Relaxed surfaces of Co2GeCuSn (P-6m2)

Miller indices refer to the conventional cell with roughly a = 4.0 Å, c = 5.1 Å. A slab's termination, or an adsorbate's site, needn't be the most stable one. Unless it was free, the lattice is the bulk crystal's, which may come from another functional.

A (10-11) slab (16 Co, 8 Cu, 8 Ge and 8 Sn atoms), relaxed in r2SCAN+rVV10 with the first 20 atoms held:
40
Lattice="6.4845 0 0 2.482 7.6497 0 0 0 24.5713" pbc="T T F"
Co 6.24 2.208 10.012
Co 7.481 6.032 10.012
Cu 4.002 0.815 10.25
Cu 5.243 4.639 10.25
Ge 4.002 2.931 11.207
Ge 5.243 6.756 11.207
Co 1.765 1.555 11.454
Co 3.006 5.38 11.454
Sn 6.004 0.168 11.688
Sn 7.245 3.993 11.688
Co 3.758 0.909 12.884
Co 4.999 4.734 12.884
Cu 2.761 3.341 13.122
Cu 4.002 7.166 13.122
Ge 1.52 1.632 14.079
Ge 2.761 5.457 14.079
Co 5.768 0.257 14.326
Co 7.009 4.082 14.326
Sn 4.763 2.694 14.559
Sn 6.004 6.519 14.559
Cu 6.159 2.182 7.542
Cu 7.399 6.007 7.542
Ge 4.403 0.646 7.694
Ge 5.644 4.471 7.694
Sn 1.924 1.456 8.59
Sn 3.166 5.281 8.59
Co 4.1 2.875 8.75
Co 5.341 6.699 8.75
Co 7.589 3.821 8.962
Co 8.83 7.646 8.962
Co 2.474 3.432 15.766
Co 3.715 7.256 15.766
Cu 6.816 2.011 16.154
Cu 8.058 5.836 16.154
Ge 5.168 0.431 16.79
Ge 6.409 4.256 16.79
Co 4.508 2.756 17.044
Co 5.749 6.581 17.044
Sn 2.436 1.321 17.515
Sn 3.677 5.145 17.515

A (20-21) slab (28 Co, 14 Cu, 14 Ge and 14 Sn atoms), relaxed in r2SCAN+rVV10 with the first 24 atoms held:
70
Lattice="8.0423 0 0 -2.0012 10.7659 0 0 0 25.659" pbc="T T F"
Cu 0.009 1.497 11.114
Cu 4.03 1.497 11.114
Co 0.023 8.269 11.257
Co 4.044 8.269 11.257
Sn 2.031 9.852 11.938
Sn 6.052 9.852 11.938
Co 0.023 5.868 12.076
Co 4.044 5.868 12.076
Ge 2.022 1.871 12.21
Ge 6.043 1.871 12.21
Cu 2.029 7.441 12.759
Cu 6.05 7.441 12.759
Co 0.023 3.447 12.902
Co 4.044 3.447 12.902
Sn 2.031 5.031 13.583
Sn 6.052 5.031 13.583
Co 0.023 1.046 13.721
Co 4.044 1.046 13.721
Ge 0.021 7.815 13.855
Ge 4.042 7.815 13.855
Cu 2.029 2.62 14.404
Cu 6.05 2.62 14.404
Co 2.043 9.391 14.547
Co 6.064 9.391 14.547
Ge 0.058 4.738 7.525
Ge 4.079 4.738 7.525
Cu 1.939 0.813 7.857
Cu 5.96 0.813 7.857
Ge -0.029 2.231 8.044
Ge 3.992 2.231 8.044
Sn -0.042 9.042 8.166
Sn 3.979 9.042 8.167
Co 2.058 4.696 8.857
Co 6.079 4.697 8.857
Co 3.938 0.021 9.006
Co 7.959 0.021 9.006
Cu 0.018 6.595 9.206
Cu 4.039 6.595 9.207
Co 2.064 2.393 9.644
Co 6.085 2.393 9.644
Co 1.977 8.516 9.713
Co 5.999 8.515 9.713
Sn 0.058 3.995 10.385
Sn 4.079 3.994 10.385
Co 0.025 10.649 10.416
Co 4.046 10.65 10.417
Ge 2.043 6.325 10.623
Ge 6.064 6.325 10.623
Sn 2.031 0.167 15.139
Sn 6.052 0.167 15.139
Co 2.02 7.004 15.37
Co 6.042 7.004 15.37
Ge 0.018 3.024 15.554
Ge 4.039 3.031 15.552
Co 2.013 4.533 16.182
Co 6.034 4.533 16.182
Cu 0.018 8.487 16.197
Cu 4.039 8.488 16.197
Sn -0.001 6.036 16.828
Sn 4.02 6.036 16.829
Co 2.017 2.184 16.97
Co 6.039 2.184 16.97
Ge 2.026 9.398 17.086
Ge 6.047 9.397 17.086
Co 0.009 10.61 17.657
Co 4.031 10.61 17.657
Cu 0.012 3.709 17.776
Cu 4.034 3.708 17.776
Sn 0.008 1.265 18.49
Sn 4.029 1.265 18.49

A (21-32) slab (20 Co, 10 Cu, 10 Ge and 10 Sn atoms, net moment 0.2 μB), relaxed in r2SCAN+rVV10 with the first 17 atoms held:
50
Lattice="6.4845 0 0 -1.5205 9.3979 0 0 0 25.9703" pbc="T T F"
Co 4.247 7.227 10.85
Ge 0 8.612 11.036
Sn 4.763 0.079 11.817
Cu 4.002 4.776 11.815
Co 0.524 1.471 12.019
Co -0.245 6.175 12.014
Ge 2.761 2.856 12.204
Sn -0.481 3.721 12.986
Cu -1.241 8.418 12.984
Co 2.517 0.419 13.183
Co 1.765 5.113 13.188
Ge 4.002 6.498 13.373
Cu 1.52 2.662 14.153
Sn 0.76 7.363 14.155
Co 3.758 4.061 14.351
Co 3.006 8.755 14.356
Ge 0.279 0.742 14.542
Ge -0.725 5.396 7.282
Cu 1.62 6.93 7.708
Sn 4.237 7.945 7.863
Ge 3.412 1.275 8.161
Cu 4.929 3.159 8.247
Co 3.574 5.513 8.45
Co 1.109 4.732 8.628
Co -0.065 9.284 8.688
Co 5.428 0.626 9.345
Sn 0.785 2.368 9.304
Cu -0.174 6.924 9.328
Co 2.188 8.349 9.605
Co 3.016 3.628 9.776
Ge 5.413 4.832 9.952
Cu 2.817 1.179 10.552
Sn 1.966 5.963 10.701
Co 5.019 2.56 10.883
Sn 3.57 1.538 15.362
Co 5.729 2.989 15.45
Co 5.013 7.548 15.387
Ge 1.566 4.456 15.656
Cu 2.748 6.689 15.665
Co 1.136 1.911 16.569
Co 0.349 6.417 16.596
Sn 4.587 5.118 16.689
Cu 3.606 8.994 16.765
Sn -0.358 8.872 17.294
Ge 5.405 1.937 17.653
Cu 0.203 4.006 17.655
Co 3.305 0.819 17.81
Co 2.218 5.408 17.77
Ge 2.015 7.716 17.989
Sn 2.537 3.068 18.585

A (31-40) slab (24 Co, 12 Cu, 12 Ge and 12 Sn atoms, net moment 1.7 μB), relaxed in r2SCAN+rVV10 with the first 23 atoms held:
60
Lattice="5.0945 0 0 0 14.5061 0 0 0 25.5274" pbc="T T F"
Co 1.268 2.799 10.677
Co 3.826 2.799 10.677
Ge 0 11.159 10.995
Cu 0 5.023 11.317
Sn 2.547 5.026 11.318
Co 1.268 13.402 11.641
Co 3.826 13.402 11.641
Ge 0 7.255 11.959
Cu 0 1.119 12.281
Sn 2.547 1.122 12.281
Co 1.268 9.498 12.604
Co 3.826 9.498 12.604
Ge 0 3.351 12.923
Cu 0 11.722 13.244
Sn 2.547 11.724 13.245
Co 1.268 5.594 13.568
Co 3.826 5.594 13.568
Ge 0 13.954 13.887
Cu 0 7.818 14.208
Sn 2.547 7.821 14.209
Co 1.268 1.69 14.532
Co 3.826 1.69 14.532
Ge 0 10.05 14.851
Ge 0 14.475 6.541
Ge 0 10.557 6.937
Sn 2.547 8.13 7.645
Cu 0 8.308 8.04
Co 1.38 0.201 8.301
Co 3.715 0.201 8.301
Sn 2.547 2.492 8.331
Cu 0 2.358 8.426
Cu 0 12.575 8.366
Ge 0 4.671 8.939
Co 1.307 10.429 8.888
Co 3.787 10.429 8.888
Sn 2.547 12.656 9.329
Co 1.241 6.649 9.651
Co 3.854 6.649 9.651
Ge 0 0.368 10.102
Cu 0 8.88 10.346
Sn 2.547 8.77 10.549
Sn 2.547 3.987 15.175
Cu 0 3.778 15.318
Co 1.249 12.338 15.462
Co 3.845 12.338 15.462
Ge 0 6.144 15.818
Cu 0 0.022 16.236
Sn 2.547 14.469 16.236
Co 1.262 8.496 16.423
Co 3.832 8.496 16.423
Co 1.311 2.213 16.874
Co 3.784 2.213 16.874
Cu 0 10.746 17.109
Sn 2.547 10.699 17.067
Co 1.342 4.788 17.353
Co 3.753 4.788 17.353
Cu 0 6.915 18.036
Sn 2.547 6.961 18.096
Ge 0 0.888 18.524
Ge 0 3.381 18.642

A (10-10) slab (16 Co, 8 Cu, 8 Ge and 8 Sn atoms, net moment 0.6 μB), relaxed in r2SCAN+rVV10 with the first 14 atoms held:
40
Lattice="6.4845 0 0 1.5205 6.3037 0 0 0 27.058" pbc="T T F"
Co 0.996 0.785 11.796
Co 3.006 2.367 11.796
Co 4.999 3.937 11.796
Co 7.009 5.519 11.796
Ge 5.243 1.576 12.948
Ge 2.761 4.728 12.948
Cu 0 0 14.11
Sn 2.001 1.576 14.113
Cu 4.002 3.152 14.11
Sn 6.004 4.728 14.113
Co 4.247 0.791 15.281
Co 6.24 2.361 15.281
Co 1.765 3.943 15.281
Co 3.758 5.512 15.281
Cu 3.999 3.161 7.073
Cu 1.529 6.298 7.073
Sn 2.006 1.576 7.181
Sn 6.005 4.732 7.181
Co 4.262 0.803 8.311
Co 6.231 2.353 8.308
Co 1.777 3.953 8.309
Co 3.75 5.506 8.312
Ge 0.004 0.004 9.397
Ge 4.007 3.155 9.397
Sn 3.243 0.001 10.618
Cu 5.244 1.576 10.618
Sn 0.762 3.153 10.614
Cu 2.763 4.729 10.617
Ge 6.328 0.218 16.58
Ge 4.177 2.949 16.58
Sn 3.327 0.067 17.409
Cu 2.69 4.672 17.424
Sn 7.097 3.036 17.728
Co 1.097 0.618 18.768
Co 3.046 2.394 18.773
Co 4.86 4.073 18.768
Co 7.044 5.552 18.773
Cu 5.37 1.676 19.274
Ge 2.663 4.65 19.852
Ge 3.517 0.217 20.071

A (10-10) slab (16 Co, 8 Cu, 8 Ge and 8 Sn atoms, net moment 2.4 μB), relaxed in r2SCAN+rVV10 with the first 18 atoms held:
40
Lattice="6.4845 0 0 1.5205 6.3037 0 0 0 28.2204" pbc="T T F"
Sn 3.242 0 11.79
Cu 5.243 1.576 11.787
Sn 0.76 3.152 11.79
Cu 2.761 4.728 11.787
Co 0.996 0.785 12.958
Co 3.006 2.367 12.958
Co 4.999 3.937 12.958
Co 7.009 5.519 12.958
Ge 5.243 1.576 14.11
Ge 2.761 4.728 14.11
Cu 0 0 15.273
Sn 2.001 1.576 15.276
Cu 4.002 3.152 15.273
Sn 6.004 4.728 15.276
Co 4.247 0.791 16.443
Co 6.24 2.361 16.443
Co 1.765 3.943 16.443
Co 3.758 5.512 16.443
Ge 2.761 4.728 7.399
Cu 6.275 0.266 7.985
Cu 4.212 2.886 7.985
Sn 2.001 1.576 8.359
Sn 6.004 4.728 8.359
Co 4.229 0.777 9.481
Co 6.258 2.375 9.481
Co 1.789 3.962 9.551
Co 3.734 5.494 9.551
Ge 6.475 0.012 10.457
Ge 4.012 3.139 10.457
Ge 3.818 3.386 17.726
Ge 1.705 6.07 17.726
Cu 5.243 1.576 18.494
Sn 0.901 3.263 18.812
Sn 4.622 6.193 18.812
Co 0.858 0.867 19.87
Co 3.145 2.285 19.87
Co 5.046 3.783 19.87
Co 6.961 5.673 19.87
Cu 2.761 4.728 20.032
Ge 5.243 1.576 20.935

A (11-20) slab (20 Co, 10 Cu, 10 Ge and 10 Sn atoms), relaxed in r2SCAN+rVV10:
50
Lattice="5.0945 0 0 0 6.9702 0 0 0 32.333" pbc="T T F"
Cu 0 5.919 6.937
Ge 0 1.341 7.023
Sn 2.547 5.699 7.022
Co 1.217 3.491 7.267
Co 3.878 3.491 7.267
Ge 0 4.683 9.034
Co 1.258 6.944 9.036
Co 3.837 6.944 9.036
Cu 0 2.298 9.225
Sn 2.547 2.287 9.156
Cu 0 5.798 11.08
Sn 2.547 5.823 11.107
Ge 0 1.143 11.195
Co 1.266 3.488 11.182
Co 3.829 3.488 11.182
Ge 0 4.65 13.111
Co 1.262 6.967 13.141
Co 3.832 6.967 13.141
Cu 0 2.326 13.197
Sn 2.547 2.315 13.172
Cu 0 5.781 15.13
Sn 2.547 5.785 15.136
Ge 0 1.141 15.182
Co 1.267 3.47 15.194
Co 3.828 3.47 15.194
Co 1.267 6.955 17.139
Co 3.828 6.955 17.139
Cu 0 2.296 17.203
Sn 2.547 2.3 17.197
Ge 0 4.626 17.151
Cu 0 5.811 19.136
Ge 0 1.165 19.222
Co 1.262 3.482 19.192
Co 3.832 3.482 19.192
Sn 2.547 5.8 19.161
Ge 0 4.629 21.138
Co 1.265 0.004 21.15
Co 3.829 0.004 21.15
Sn 2.547 2.339 21.227
Cu 0 2.313 21.252
Cu 0 5.783 23.107
Sn 2.547 5.773 23.176
Ge 0 1.199 23.299
Co 1.258 3.46 23.297
Co 3.836 3.46 23.297
Co 1.217 0.007 25.066
Co 3.878 0.007 25.066
Sn 2.547 2.215 25.312
Ge 0 4.827 25.311
Cu 0 2.434 25.396
